Relaxed structures: amorphous As10Se61Te29

A learned potential made each cell by melting and quenching, and DFT then relaxed it at 0 K.

A cell of the glass, with its volume free (As10Se61Te29), relaxed in r2SCAN+rVV10:
100
Lattice="14.7713 0 0 0 14.7713 0 0 0 14.7713" pbc="T T T"
Se 5.239 3.115 0.057
Se 1.19 4.015 0.114
Se 10.474 2.341 0.39
Se 7.803 0.397 0.809
As 4.793 12.822 0.948
Te 7.986 8.636 1.056
Se 14.469 10.771 1.135
Se 3.153 11.077 1.34
Se 12.911 7.522 1.745
Te 5.415 7.945 1.737
Se 11.986 13.629 1.69
Se 7.644 4.155 1.833
As 6.371 2.071 1.902
As 12.361 9.845 1.873
Se 2.291 3.855 2.213
Se 10.907 5.258 2.259
Se 3.949 14.68 2.272
Se 6.454 11.805 2.364
As 9.694 3.179 2.576
Te 14.221 12.908 2.661
Te 7.917 13.825 3.009
Te 1.591 7.704 3.122
Se 0.867 5.241 3.426
Se 2.501 11.364 3.58
Se 9.768 8.942 3.77
Se 14.518 0.789 4.183
Se 6.255 7.463 4.192
Te 13.547 7.666 4.287
Te 4.925 14.558 4.62
Se 10.409 10.946 4.798
Se 10.928 7.159 4.941
Se 12.841 3.315 4.986
Se 4.499 6.26 5.115
Se 3.969 10.293 5.064
Se 11.398 14.479 5.6
Te 8.257 5.122 5.712
Te 2.736 8.083 5.881
Te 6.906 12.111 5.899
Se 2.773 14.369 5.97
As 13.265 1.193 6.13
Te 1.869 2.027 6.07
Se 13.345 10.904 6.174
Se 0.312 12.38 6.27
Se 12.024 4.799 6.623
As 8.24 0.778 6.738
Se 8.978 10.795 6.714
Se 1.947 5.325 6.82
Te 5.841 3.596 6.996
Se 9.915 3.94 7.326
Te 7.829 7.595 7.379
Te 13.92 8.258 7.523
Te 11.083 8.211 7.682
Se 6.73 13.922 7.679
Se 10.271 14.632 7.652
Se 4.344 8.585 8.08
Te 3.671 1.949 8.27
Te 14.624 13.734 8.399
Se 7.511 2.327 8.468
Se 3.745 12.413 8.797
As 3.194 5.652 8.866
Te 14.292 5.687 8.924
Te 12.607 11.752 8.918
Se 7.197 9.82 9.094
Te 2.674 10.136 9.178
Se 7.343 5.924 9.266
Se 12.901 2.186 9.784
Se 2.55 3.517 9.937
Se 10.961 9.536 10.072
As 9.017 11.044 10.098
Se 1.526 6.784 10.225
Se 12.406 6.115 10.494
Te 11.182 3.536 10.907
Se 8.897 6.547 10.87
Se 9.407 1.459 11.046
Te 4.714 12.199 11.226
Se 12.196 12.994 11.168
Se 5.739 3.066 11.338
Se 14.363 9.608 11.307
Se 4.68 6.802 11.561
Se 6.214 14.204 11.634
As 4.431 1.075 11.683
Te 0.107 1.335 11.768
Te 7.105 8.402 11.988
Se 8.523 10.657 12.408
Se 1.331 12.412 12.351
As 3.457 8.562 12.515
Te 7.837 2.559 12.718
Te 13.626 11.608 12.823
Se 11.603 7.958 13.447
Te 14.192 8.047 13.38
Se 2.677 5.143 13.514
Se 1.394 14.426 13.489
Se 5.298 9.63 13.698
Te 13.149 1.785 13.896
Se 8.219 7.016 13.929
Se 3.821 1.404 14.03
Se 12.19 14.075 14.158
Se 2.4 7.338 14.422
Te 11.465 4.66 14.548
Se 11.003 9.931 14.596

A cell of the glass, with its volume free (As10Se61Te29), relaxed in r2SCAN+rVV10:
100
Lattice="14.6647 0 0 0 14.6647 0 0 0 14.6647" pbc="T T T"
Te 6.07 1.443 0.412
Se 9.794 2.122 0.498
Te 13.206 5.313 0.601
As 1.796 13.742 0.735
Se 1.112 4.808 0.996
Se 8.987 11.655 1.004
Te 3.222 7.952 1.051
Se 0.251 1.952 1.414
Se 2.012 11.412 1.49
Se 5.573 5.271 1.625
Te 5.838 13.463 1.563
Se 14.339 14.26 1.691
Se 11.296 2.645 2.191
Se 10.544 7.816 2.35
Te 5.685 8.145 2.375
Se 12.878 10.378 2.419
Se 10.052 13.342 2.387
Se 1.479 8.255 2.804
As 12.856 8.06 3.163
Se 5.732 10.676 3.171
As 7.351 5.089 3.287
Se 7.559 2.708 3.355
Se 3.24 2.969 3.421
Te 0.346 11.305 3.416
Te 3.792 13.84 3.388
Te 1.461 5.68 3.555
As 1.021 2.006 3.704
Se 9.235 9.234 3.654
Te 9.995 1.728 4.284
Se 14.316 3.92 4.346
Se 4.36 1.309 4.647
Se 11.004 5.306 4.643
Te 9.02 12.75 4.642
Se 12.491 0.783 4.826
Se 6.02 4.772 5.25
Se 8.407 7.876 5.462
Se 12.402 8.644 5.466
Se 3.046 10.004 5.547
As 5.444 10.403 5.54
Se 4.829 6.837 5.67
Se 10.163 3.573 6.12
Se 1.12 6.923 6.075
Te 11.231 12.087 6.103
Se 0.946 14.052 6.088
Te 5.502 12.958 6.259
As 11.621 6.667 6.523
Se 11.8 14.474 6.853
Se 0.331 12.019 7.071
Te 14.036 5.478 7.244
Se 8.344 9.344 7.272
As 0.089 1.133 7.629
Se 8.388 1.201 7.57
As 2.577 11.23 7.578
Se 2.031 2.578 7.738
Te 3.671 6.058 7.776
As 3.733 0.904 7.965
Se 6.884 2.94 8.198
Se 5.856 12.41 8.744
Se 11.46 4.179 8.765
Se 10.134 9.177 8.809
Se 1.744 9.483 9.003
Se 5.959 6.198 9.107
Se 13.9 7.225 9.131
Se 8.191 12.418 9.057
Se 5.24 1.991 9.558
Se 2.653 14.013 9.575
Se 0.376 0.086 9.759
Te 8.884 0.071 9.819
Se 3.853 8.94 9.914
Te 11.965 12.37 10.539
Te 11.85 5.829 10.617
Te 9.11 7.766 10.727
Se 6.885 9.148 10.709
Te 12.161 1.704 10.771
Te 14.372 3.694 10.916
Te 1.735 6.111 10.868
As 5.79 4.989 11.181
Te 13.481 10.291 11.403
Te 3.162 10.758 11.745
Se 8.622 3.467 11.997
Se 3.527 4.715 12.024
Se 9.854 11.947 12.016
Te 3.214 0.842 12.167
Se 5.186 13.694 12.338
Te 6.977 10.838 12.622
Se 6.873 0.576 12.704
Se 0.795 2.662 12.85
Te 10.94 4.096 12.809
Se 6.703 6.593 12.806
Se 0.963 7.728 12.808
Te 1.19 13.064 12.905
Se 12.675 0.731 13.156
Se 13.428 7.172 13.396
Se 4.729 10.108 13.642
Se 14.234 11.11 13.678
Se 10.587 0.167 14.012
Te 10.641 10.61 14.098
Te 7.237 4.502 14.223
Se 10.587 6.193 14.216
Se 3.703 2.051 14.521

A cell of the glass, with its volume free (As10Se61Te29), relaxed in r2SCAN+rVV10:
100
Lattice="14.7424 0 0 0 14.7424 0 0 0 14.7424" pbc="T T T"
Se 4.991 6.022 0.243
Te 1.089 4.744 0.549
As 6.827 4.4 0.555
Te 12.805 2.345 0.675
Se 10.246 10.191 1.069
Se 10.441 3.252 1.185
Se 2.156 10.026 1.235
Se 9.732 6.759 1.586
As 9.788 0.956 1.797
As 8.479 8.771 2.044
Te 3.366 5.541 2.141
Te 4.422 9.274 2.103
Te 9.848 12.448 2.102
Te 14.641 13.863 2.268
Se 2.04 1.538 2.386
Se 14.387 5.37 2.54
Se 3.769 0.013 2.605
Se 7.542 1.129 2.579
Se 14.727 7.788 2.618
Te 5.92 11.457 2.779
Se 13.483 11.545 2.807
Se 7.15 4.46 2.896
Se 6.304 6.685 3.467
Te 12.506 8.331 3.763
Se 11.609 12.218 4.016
Se 9.27 9.17 4.271
Te 2.438 13.071 4.279
Te 10.696 4.119 4.402
Se 14.031 2.671 4.536
Se 1.728 2.598 4.591
Se 1.185 10.734 4.7
Te 4.661 2.717 4.842
As 7.903 1.256 5.02
Se 10.314 1.71 5.091
Te 13.41 0.285 5.187
Se 8.362 13.643 5.277
Te 1.295 7.18 5.404
Te 7.296 7.922 5.413
Te 4.893 11.975 5.352
Te 3.165 9.365 5.647
Te 13.557 8.95 6.358
Se 4.99 0.78 6.513
Se 4.514 4.63 6.508
Se 10.764 5.458 6.602
Se 7.246 10.663 6.847
Se 11.27 10.359 6.869
Te 13.268 5.665 7.327
Te 2.161 3.938 7.51
As 1.624 13.549 7.575
Se 14.218 14.69 7.566
Te 7.634 13.55 7.764
Se 1.53 6.387 7.898
Se 3.115 0.717 7.97
Se 13.848 3.236 8.021
Se 8.032 1.361 8.194
Te 8.399 4.854 8.311
Se 4.967 8.04 8.252
Se 10.326 1.504 8.705
Te 9.168 7.558 8.796
Se 1.098 9.505 8.898
As 6.476 9.918 8.964
Se 11.106 10.003 9.206
Se 4.774 11.608 9.269
As 10.623 12.476 9.614
Se 6.218 4.392 9.694
Te 14.179 11.443 9.757
Se 1.328 13.199 9.949
Te 5.013 6.646 10.348
Se 13.646 3.139 10.416
Se 12.554 6.761 10.602
Se 8.482 12.399 10.798
Se 10.272 1.454 11.041
Se 1.274 8.429 11.039
Se 4.26 0.629 11.096
Te 14.632 5.392 11.066
Se 2.429 2.023 11.31
Se 4.071 10.621 11.3
Se 12.179 12.98 11.284
Te 8.379 7.731 11.435
Te 9.685 3.856 11.728
Se 7.224 3.718 11.986
Se 10.475 8.823 12.403
As 0.894 10.308 12.492
Te 3.498 4.01 12.623
As 11.674 6.768 12.857
As 9.167 11.81 13.023
Se 5.139 11.882 12.971
Se 5.253 0.74 13.339
Se 14.648 0.303 13.405
Se 13.449 4.018 13.621
Se 12.333 0.309 13.743
Se 13.501 9.948 13.653
Se 2.455 8.995 13.822
Te 7.04 10.429 13.846
Se 9.055 0.801 14.247
Se 13.438 7.693 14.224
Se 3.845 2.174 14.436
Se 7.93 13.436 14.358
Se 8.494 6.057 14.48
Se 0.79 13.239 14.682

A cell of the glass, with its volume free (As10Se61Te29), relaxed in r2SCAN+rVV10:
100
Lattice="14.6752 0 0 0 14.6752 0 0 0 14.6752" pbc="T T T"
Se 14.194 13.529 0.029
Se 5.275 9.31 0.233
Se 6.004 1.61 0.286
As 3.172 7.953 0.447
Se 13.305 8.096 0.57
Te 1.875 1.518 0.75
Se 7.393 6.91 0.692
Se 7.766 4.592 0.774
Se 10.044 2.147 1.12
Te 0.503 6.189 1.347
As 7.966 11.734 1.404
Se 3.41 12.361 1.603
Te 11.581 11.401 1.895
Se 11.039 5.697 2.119
Se 8.382 14.012 2.103
Se 0.609 10.044 2.275
Se 6.238 2.463 2.528
Se 2.262 4.403 2.648
Se 13.436 2.958 2.693
Se 1.616 0.282 2.926
As 11.145 3.418 2.928
Se 10.532 9.264 2.902
Se 2.883 10.572 2.949
Te 13.7 14.434 3.217
Te 4.743 6.716 3.313
Te 5.975 9.126 3.494
Te 9.092 6.24 3.722
Te 0.847 7.765 3.68
Te 5.591 0.429 3.914
Te 10.234 13.96 3.97
Te 13.934 11.872 4.452
Te 1.508 4.947 4.987
As 12.478 7.096 5.112
Te 3.524 1.685 5.171
Te 9.48 1.66 5.187
Te 10.034 9.914 5.333
Te 13.806 3.333 5.691
Se 10.491 5.872 5.831
Se 0.009 0.821 5.914
Se 6.723 3.838 5.977
Te 4.563 11.56 6.045
Se 6.165 9.502 6.061
Se 12.34 9.268 6.218
Se 2.036 9.475 6.204
Se 6.563 6.139 6.261
Se 13.812 6.264 6.897
Te 3.37 7.573 6.926
Se 13.4 12.438 7.008
Se 4.826 2.936 7.081
Se 2.584 13.433 7.197
Se 11.413 13.592 7.211
Se 8.353 0.833 7.343
Te 8.349 12.31 7.761
Se 12.097 1.139 7.876
Te 1.469 1.324 8.066
Se 5.843 12.562 8.11
Se 14.499 3.447 8.273
Se 8.955 9.831 8.325
Se 10.241 3.876 8.497
Se 7.618 6.57 8.462
Se 1.623 11.946 8.747
As 10.032 1.555 9.047
Te 12.444 7.58 9.108
Te 2.359 4.676 9.249
As 7.946 4.343 9.254
Se 3.433 7.871 9.515
Te 5.417 0.947 9.613
Se 4.673 9.865 9.593
As 10.108 10.574 10.375
Se 3.18 11.495 10.432
Se 0.902 14.614 10.534
Se 4.635 4.66 10.554
Se 13.109 5.618 10.612
Te 8.705 13.712 11.145
Se 11.058 8.57 11.242
Se 6.09 13.784 11.255
Se 12.964 2.351 11.392
Te 0.848 5.962 11.41
Se 4.37 2.498 11.452
Se 8.453 5.178 11.452
Se 11.887 13.596 11.484
Se 0.628 2.024 11.565
Se 8.086 10.641 11.723
Te 7.505 8.108 11.764
Se 8.813 2.777 12.319
Te 1.161 13.058 12.899
Te 14.4 8.554 13.045
Se 3.705 6.425 13.311
Se 8.885 0.208 13.391
Se 2.063 9.475 13.528
Se 12.372 2.26 13.634
As 6.166 3.692 13.744
Se 8.981 7.65 13.792
Te 11.519 14.179 13.792
Se 3.065 14.655 13.823
As 10.256 3.724 13.981
As 4.465 11.457 14.253
Se 6.568 12.639 14.339
Se 3.918 4.39 14.472
Se 9.886 11.319 14.624

A cell of the glass, with its volume free (As10Se61Te29), relaxed in r2SCAN+rVV10:
100
Lattice="14.7318 0 0 0 14.7318 0 0 0 14.7318" pbc="T T T"
Te 10.302 0.622 0.105
Se 3.735 10.322 0.283
Se 11.275 5.009 0.511
Se 0.236 7.578 0.489
Se 9.422 6.559 0.649
Se 5.698 1.225 0.981
Te 1.667 11.65 1.03
Te 7.189 12.35 0.97
Se 3.763 14.672 1.233
Se 13.361 2.001 1.439
Se 0.118 0.159 1.499
Se 8.435 2.906 1.703
Se 5.564 10.512 1.739
As 13.258 13.097 1.82
Te 2.075 6.576 1.894
Se 12.834 5.619 2.136
Se 12.06 8.981 2.231
Te 1.203 3.859 2.356
Se 6.95 4.501 2.552
Se 8.437 6.346 2.763
Se 0.913 10.191 3.036
Se 10.989 10.897 3.033
Se 11.673 14.222 3.254
Se 3.329 3.009 3.533
Te 8.668 10.023 3.593
As 9.426 1.817 3.655
Se 7.73 0.169 3.942
Se 12.427 4.234 4.011
Te 3.64 8.638 4.223
Te 2.317 0.899 4.861
Se 6.084 8.25 5.005
Te 1.244 11.883 4.953
Se 14.641 1.425 5.06
Te 3.949 12.28 5.235
Se 8.917 3.406 5.444
Se 13.401 8.951 5.529
Se 12.304 13.879 5.509
Se 11.435 5.567 5.66
Te 9.328 8.393 5.727
Se 5.514 1.951 5.809
Te 4.249 4.376 5.988
Se 1.797 5.569 6.019
As 8.55 14.662 6.236
Se 10.847 12.139 6.314
Se 13.326 6.787 6.421
Se 2.506 7.737 6.35
As 7.604 2.168 7.002
Se 6.74 13.24 6.988
As 5.788 8.952 7.293
Te 12.521 10.552 7.388
Se 4.336 10.923 7.377
Te 14.101 2.292 7.631
Te 8.23 9.974 7.673
Se 0.774 13.219 8.08
Se 1.77 2.235 8.317
Se 7.977 5.828 8.296
Te 5.313 0.094 8.419
Se 5.086 4.889 8.414
Te 13.079 14.551 8.643
Te 1.098 10.307 8.955
Se 9.132 14.543 9.247
As 11.964 4.853 9.449
Se 10.946 1.255 9.584
Se 13.384 6.853 9.56
Te 9.504 7.282 9.615
Se 1.753 7.886 9.725
Se 4.341 3.216 9.911
As 9.256 12.324 10.246
As 1.896 13.654 10.173
Se 11.703 12.245 10.258
Se 7.758 3.216 10.5
Se 13.366 3.272 10.525
Te 1.923 3.953 10.488
As 4.1 7.623 10.481
Se 5.905 13.338 10.522
Se 4.772 9.896 10.781
Se 7.04 9.12 11.045
Te 12.169 9.846 11.085
Se 1.351 11.463 11.231
Se 10.528 5.528 11.263
Se 0.314 0.129 11.517
Se 6.821 5.25 11.541
Se 13.285 6.883 11.972
Se 8.156 1.734 12.239
Te 6.084 0.178 12.539
Te 2.335 1.318 12.577
Te 0.747 8.122 12.644
Te 11.536 1.877 12.713
Se 9.281 12.378 12.653
Se 2.64 5.147 12.933
Se 3.752 7.259 12.862
As 7.074 11.604 13.185
Se 7.319 9.165 13.377
Te 13.437 10.562 13.445
Se 3.218 13.865 13.803
Te 6.677 4.788 13.977
Se 13.542 2.976 14.089
Te 4.37 3.278 14.509
Te 11.4 8.983 14.52
Se 11.815 13.232 14.653

A cell of the glass, with its volume free (As10Se61Te29), relaxed in r2SCAN+rVV10:
100
Lattice="14.6715 0 0 0 14.6715 0 0 0 14.6715" pbc="T T T"
As 12.678 0.17 0.022
Se 7.891 1.996 0.172
Te 13.861 3.698 0.313
Se 5.533 12.76 0.261
Te 4.205 2.854 0.563
Se 2.678 1.042 0.924
Se 13.196 10.299 1.037
Te 10.555 13.766 1.221
Te 11.321 4.243 1.353
Se 2.497 4.9 1.522
Se 1.964 11.539 1.604
Te 6.928 10.74 1.664
Se 5.597 6.745 1.884
Se 13.983 0.502 2.052
Se 7.937 6.934 2.114
Se 0.818 3.588 2.34
Se 5.769 2.983 2.697
Te 11.728 6.626 2.758
Te 6.522 14.606 2.912
Se 0.856 7.523 3.092
Te 3.074 13.136 3.093
Se 8.449 8.981 3.179
Se 4.81 9.772 3.292
Se 12.596 9.779 3.325
Se 7.977 12.405 3.263
Se 13.98 13.189 3.264
Se 11.557 2.133 3.827
Te 9.115 2.935 4.028
As 0.216 9.694 4.065
As 4.107 3.754 4.339
Te 2.965 7.491 4.468
Se 11.99 13.099 4.604
Se 4.417 11.502 4.709
Se 7.924 0.848 4.837
Se 10.376 6.131 4.872
Se 3.391 1.561 5.046
Se 9.958 9.848 5.811
Te 11.889 0.636 5.9
As 12.282 5.208 6.102
Se 6.804 7.419 6.113
Se 14.114 8.648 6.127
As 7.517 9.806 6.094
Se 1.224 14.184 6.087
Se 5.444 4.077 6.316
Te 14.58 2.922 6.635
Te 0.075 12.056 6.817
Se 8.764 3.71 7.037
Se 1.971 4.464 6.994
Te 1.785 8.107 6.974
As 3.564 2.638 7.269
Se 11.086 3.443 7.337
Se 4.986 7.897 7.491
Se 7.185 13.194 7.745
Se 6.045 0.567 7.927
Se 11.038 10.129 7.871
Se 12.803 6.632 8.014
Te 1.099 0.919 8.235
Te 2.303 11.177 8.229
Se 11.061 12.459 8.244
Se 7.699 10.06 8.483
Se 9.06 7.013 8.717
As 5.843 11.503 8.832
Te 7.945 4.787 9.315
Se 2.848 13.352 9.574
Se 7.065 1.489 9.824
As 11.821 5.517 9.916
Te 5.388 6.89 9.926
Se 9.621 12.912 10.016
Se 3.812 3.45 10.238
Se 14.21 10.466 10.241
Te 11.33 1.913 10.284
Se 10.396 7.368 10.624
Te 0.941 4.218 10.673
Se 3.849 8.766 10.791
Se 12.918 0.085 10.912
Se 1.832 7.559 10.922
Se 6.128 11.43 11.318
Se 12.179 10.383 11.357
Se 13.63 5.853 11.477
Se 5.992 0.46 11.617
Te 3.512 1.565 11.825
Te 7.618 9.436 11.773
Te 1.331 13.415 11.854
Te 11.433 12.835 11.97
Te 1.353 10.714 12.099
Se 0.698 2.356 12.313
As 8.291 3.097 12.72
Te 10.927 3.29 12.683
Se 2.308 6.128 12.789
Se 5.569 5.593 12.944
Se 9.397 10.65 13.27
Se 7.941 5.389 13.43
Se 11.479 7.42 13.538
Se 13.806 12.9 13.882
Te 8.654 14.363 14.024
As 5.434 7.67 14.301
Se 3.016 7.819 14.347
Te 3.843 11.046 14.342
Se 9.946 8.769 14.616
Te 13.794 8.106 14.656
